Relaxed structures: Ca3Gd4O9

In Ca3Gd4O9, one Ca atom in 6 (site 2 of 3) was replaced by Na, Y or Lu. All runs used one cell of 32 atoms, in which the atoms and the lattice relaxed.

Ca3Gd4O9 (R3), spin-polarized, relaxed in PBEsol:
{"group": "R3", "cell": {"a": 5.802, "c": 25.262}, "sites": [["Ca", "3a", 0, 0, 0.0058], ["Ca", "3a", 0, 0, 0.4407], ["Ca", "3a", 0, 0, 0.8254], ["Gd", "3a", 0, 0, 0.133], ["Gd", "3a", 0, 0, 0.2635], ["Gd", "3a", 0, 0, 0.5711], ["Gd", "3a", 0, 0, 0.698], ["O", "9b", 0.0032, 0.6258, 0.8549], ["O", "9b", 0.004, 0.3746, 0.416], ["O", "9b", 0.0395, 0.683, 0.3023]]}

Ca3Gd4O9 (R3), spin-polarized, relaxed in r2SCAN:
{"group": "R3", "cell": {"a": 5.839, "c": 25.447}, "sites": [["Ca", "3a", 0, 0, 0.175], ["Ca", "3a", 0, 0, 0.5589], ["Ca", "3a", 0, 0, 0.9938], ["Gd", "3a", 0, 0, 0.302], ["Gd", "3a", 0, 0, 0.4289], ["Gd", "3a", 0, 0, 0.7362], ["Gd", "3a", 0, 0, 0.867], ["O", "9b", 0.0161, 0.7058, 0.3643], ["O", "9b", 0.0411, 0.3372, 0.9174], ["O", "9b", 0.0437, 0.7079, 0.4787]]}

Ca3Gd4O9 (R3), spin-polarized, relaxed in HSE06:
{"group": "R3", "cell": {"a": 5.843, "c": 25.47}, "sites": [["Ca", "3a", 0, 0, 0.0056], ["Ca", "3a", 0, 0, 0.4404], ["Ca", "3a", 0, 0, 0.8254], ["Gd", "3a", 0, 0, 0.133], ["Gd", "3a", 0, 0, 0.2639], ["Gd", "3a", 0, 0, 0.5709], ["Gd", "3a", 0, 0, 0.6981], ["O", "9b", 0.0038, 0.3744, 0.416], ["O", "9b", 0.0039, 0.626, 0.8549], ["O", "9b", 0.0404, 0.6834, 0.3023]]}

Na substituting for Ca (site 2 of 3) in Ca3Gd4O9 (R3), 1 in 6, spin-polarized, relaxed in PBEsol:
32
Lattice="-2.9039 5.0297 0 2.9039 5.0297 0 0 -3.3531 -16.7435" pbc="T T T"
Ca 0 6.706 -16.593
Gd 0 3.353 -15.966
O -1.07 1.891 -14.669
O 1.801 3.157 -14.669
O -0.731 5.011 -14.669
Ca 0 0 -14.03
Gd 0 6.706 -13.388
Ca 0 3.353 -12.754
O 1.103 1.466 -12.035
O -2.186 3.342 -12.035
O 1.083 5.252 -12.035
Gd 0 0 -10.738
Gd 0 6.706 -10.085
O 0.942 1.442 -9.161
O -2.126 3.493 -9.161
O 1.184 5.124 -9.161
Ca 0 3.353 -8.228
Gd 0 0 -7.496
O -0.797 1.775 -6.45
O 1.765 3.452 -6.45
O -0.969 4.832 -6.45
Ca 0 6.706 -5.636
Gd 0 3.353 -5.082
Na 0 0 -4.001
O 1.145 2.082 -3.629
O -1.673 2.997 -3.629
O 0.528 4.98 -3.629
Gd 0 6.706 -2.388
Gd 0 3.353 -1.82
O 0.82 5.155 -0.783
O -1.753 6.772 -0.783
O 0.934 8.192 -0.783

Na substituting for Ca (site 2 of 3) in Ca3Gd4O9 (R3), 1 in 6, spin-polarized, relaxed in r2SCAN:
32
Lattice="-2.9227 5.0623 0 2.9227 5.0623 0 0 -3.3749 -16.8769" pbc="T T T"
Ca 0 6.75 -16.716
Gd 0 3.375 -16.09
O -1.076 1.899 -14.79
O 1.816 3.181 -14.79
O -0.74 5.045 -14.79
Ca 0 0 -14.13
Gd 0 6.75 -13.496
Ca 0 3.375 -12.861
O 1.106 1.476 -12.134
O -2.197 3.367 -12.134
O 1.092 5.282 -12.134
Gd 0 0 -10.824
Gd 0 6.75 -10.161
O 0.948 1.456 -9.232
O -2.136 3.514 -9.232
O 1.188 5.155 -9.232
Ca 0 3.375 -8.286
Gd 0 0 -7.557
O -0.804 1.784 -6.495
O 1.78 3.474 -6.495
O -0.976 4.867 -6.495
Ca 0 6.75 -5.669
Gd 0 3.375 -5.12
Na 0 0 -4.053
O 1.148 2.078 -3.662
O -1.698 3.029 -3.662
O 0.549 5.018 -3.662
Gd 0 6.75 -2.407
Gd 0 3.375 -1.83
O 0.827 5.187 -0.793
O -1.767 6.815 -0.793
O 0.94 8.247 -0.793

Y substituting for Ca (site 2 of 3) in Ca3Gd4O9 (R3), 1 in 6, spin-polarized, relaxed in PBEsol:
32
Lattice="-2.9103 5.0407 0 2.9103 5.0407 0 0 -3.3605 -16.88" pbc="T T T"
Ca 0 6.721 -16.759
Gd 0 3.36 -16.068
O -1.068 1.881 -14.794
O 1.815 3.176 -14.794
O -0.748 5.025 -14.794
Ca 0 0 -14.176
Gd 0 6.721 -13.527
Ca 0 3.36 -12.843
O 1.112 1.473 -12.124
O -2.19 3.341 -12.124
O 1.079 5.267 -12.124
Gd 0 0 -10.891
Gd 0 6.721 -10.243
O 0.96 1.476 -9.187
O -2.112 3.471 -9.187
O 1.152 5.135 -9.187
Ca 0 3.36 -8.434
Gd 0 0 -7.711
O -0.707 1.567 -6.211
O 1.907 3.645 -6.211
O -1.2 4.87 -6.211
Ca 0 6.721 -5.697
Gd 0 3.36 -5.068
Y 0 0 -4.504
O 1.065 1.805 -3.75
O -1.879 3.216 -3.75
O 0.814 5.06 -3.75
Gd 0 6.721 -2.386
Gd 0 3.36 -1.708
O 0.8 5.174 -0.786
O -1.739 6.802 -0.786
O 0.94 8.187 -0.786

Y substituting for Ca (site 2 of 3) in Ca3Gd4O9 (R3), 1 in 6, spin-polarized, relaxed in r2SCAN:
32
Lattice="-2.9313 5.0772 0 2.9313 5.0772 0 0 -3.3848 -16.996" pbc="T T T"
Ca 0 6.77 -16.901
Gd 0 3.385 -16.167
O -1.072 1.891 -14.898
O 1.83 3.203 -14.898
O -0.758 5.06 -14.898
Ca 0 0 -14.252
Gd 0 6.77 -13.639
Ca 0 3.385 -12.912
O 1.127 1.465 -12.214
O -2.226 3.368 -12.214
O 1.099 5.321 -12.214
Gd 0 0 -10.958
Gd 0 6.77 -10.329
O 0.986 1.463 -9.251
O -2.158 3.492 -9.251
O 1.172 5.2 -9.251
Ca 0 3.385 -8.576
Gd 0 0 -7.74
O -0.721 1.564 -6.233
O 1.937 3.671 -6.233
O -1.216 4.919 -6.233
Ca 0 6.77 -5.707
Gd 0 3.385 -5.132
Y 0 0 -4.503
O 1.08 1.839 -3.772
O -1.879 3.223 -3.772
O 0.799 5.093 -3.772
Gd 0 6.77 -2.396
Gd 0 3.385 -1.735
O 0.783 5.205 -0.793
O -1.746 6.873 -0.793
O 0.963 8.23 -0.793

Lu substituting for Ca (site 2 of 3) in Ca3Gd4O9 (R3), 1 in 6, spin-polarized, relaxed in PBEsol:
32
Lattice="-2.9039 5.0298 0 2.9039 5.0298 0 0 -3.3532 -16.8889" pbc="T T T"
Ca 0 6.706 -16.764
Gd 0 3.353 -16.08
O -1.066 1.875 -14.806
O 1.813 3.169 -14.806
O -0.747 5.016 -14.806
Ca 0 0 -14.169
Gd 0 6.706 -13.535
Ca 0 3.353 -12.85
O 1.108 1.468 -12.132
O -2.186 3.336 -12.132
O 1.078 5.255 -12.132
Gd 0 0 -10.891
Gd 0 6.706 -10.249
O 0.958 1.475 -9.188
O -2.106 3.462 -9.188
O 1.148 5.122 -9.188
Ca 0 3.353 -8.422
Gd 0 0 -7.715
O -0.696 1.561 -6.203
O 1.9 3.647 -6.203
O -1.204 4.852 -6.203
Ca 0 6.706 -5.704
Gd 0 3.353 -5.043
Lu 0 0 -4.549
O 1.044 1.749 -3.761
O -1.911 3.251 -3.761
O 0.867 5.059 -3.761
Gd 0 6.706 -2.404
Gd 0 3.353 -1.692
O 0.802 5.168 -0.793
O -1.733 6.78 -0.793
O 0.931 8.17 -0.793

Lu substituting for Ca (site 2 of 3) in Ca3Gd4O9 (R3), 1 in 6, spin-polarized, relaxed in r2SCAN (doubtful: this method may have relaxed the cell to another structure than the given one):
32
Lattice="-2.9237 5.064 0 2.9237 5.064 0 0 -3.376 -17.0466" pbc="T T T"
Ca 0 6.752 -16.9
Gd 0 3.376 -16.19
O -1.093 1.835 -15.038
O 1.881 3.2 -15.038
O -0.788 5.093 -15.038
Ca 0 0 -14.253
Gd 0 6.752 -13.727
Ca 0 3.376 -12.761
O 1.153 1.393 -12.297
O -2.294 3.369 -12.297
O 1.141 5.366 -12.297
Gd 0 0 -10.963
Gd 0 6.752 -10.419
O 1.046 1.379 -9.249
O -2.252 3.468 -9.249
O 1.206 5.28 -9.249
Ca 0 3.376 -8.917
Gd 0 0 -7.729
O -0.732 1.51 -6.142
O 1.982 3.675 -6.142
O -1.25 4.943 -6.142
Ca 0 6.752 -5.693
Gd 0 3.376 -5.156
Lu 0 0 -4.537
O 1.024 1.8 -3.722
O -1.876 3.277 -3.722
O 0.853 5.05 -3.722
Gd 0 6.752 -2.401
Gd 0 3.376 -1.744
O 0.796 5.2 -0.834
O -1.742 6.838 -0.834
O 0.946 8.218 -0.834
